Relaxed crystal structures

GdRhO3 (Cmcm), relaxed in r2SCAN:
{"group": "Cmcm", "cell": {"a": 3.223, "b": 9.617, "c": 7.377}, "sites": [["Gd", "4c", 0, 0.2469, 0.25], ["Rh", "4a", 0, 0, 0], ["O", "4c", 0, 0.9128, 0.25], ["O", "8f", 0, 0.3666, 0.5492]]}

GdCoO3 (Pnma), relaxed in r2SCAN:
{"group": "Pbnm", "cell": {"a": 5.226, "b": 5.409, "c": 7.449}, "sites": [["Gd", "4c", 0.9859, 0.0595, 0.25], ["Co", "4b", 0.5, 0, 0], ["O", "4c", 0.0871, 0.4788, 0.25], ["O", "8d", 0.701, 0.2949, 0.0453]]}

GdCoIr2B2 (Cmmm), relaxed in r2SCAN:
{"group": "Cmmm", "cell": {"a": 5.51, "b": 9.228, "c": 2.958}, "sites": [["Gd", "2a", 0, 0, 0], ["Co", "2c", 0.5, 0, 0.5], ["Ir", "4f", 0.25, 0.25, 0.5], ["B", "4i", 0, 0.346, 0]]}

Gd2Os3Ir6B6 (P6/mmm), relaxed in r2SCAN:
{"group": "P6/mmm", "cell": {"a": 5.603, "c": 8.66}, "sites": [["Gd", "2e", 0, 0, 0.301], ["Ir", "6i", 0.5, 0, 0.1627], ["Os", "3g", 0.5, 0, 0.5], ["B", "2c", "1/3", "2/3", 0], ["B", "4h", "1/3", "2/3", 0.3321]]}

GdCo2IrB2 (Cmmm), relaxed in r2SCAN:
{"group": "Cmmm", "cell": {"a": 5.166, "b": 9.154, "c": 2.977}, "sites": [["Gd", "2a", 0, 0, 0], ["Ir", "2c", 0.5, 0, 0.5], ["Co", "4f", 0.25, 0.25, 0.5], ["B", "4i", 0, 0.321, 0]]}

YCoIr2B2 (Cmmm), no spin, relaxed in r2SCAN:
{"group": "Cmmm", "cell": {"a": 5.439, "b": 9.016, "c": 3.035}, "sites": [["Y", "2a", 0, 0, 0], ["Co", "2c", 0.5, 0, 0.5], ["Ir", "4f", 0.25, 0.25, 0.5], ["B", "4i", 0, 0.3487, 0]]}

GdCoIr2B2 (P6/mmm), relaxed in r2SCAN:
{"group": "P6/mmm", "cell": {"a": 9.383, "c": 2.958}, "sites": [["Gd", "1a", 0, 0, 0], ["Gd", "2c", "1/3", "2/3", 0], ["Co", "3g", 0.5, 0, 0.5], ["Ir", "6m", 0.171, 0.342, 0.5], ["B", "6j", 0.3481, 0, 0]]}

GdCoIr2B2 (P6222), relaxed in r2SCAN:
{"group": "P6_222", "cell": {"a": 5.378, "c": 9.138}, "sites": [["Gd", "3a", 0, 0, 0], ["Co", "3d", 0.5, 0, 0.5], ["Ir", "6f", 0.5, 0, 0.1631], ["B", "6i", 0.324, 0.648, 0]]}
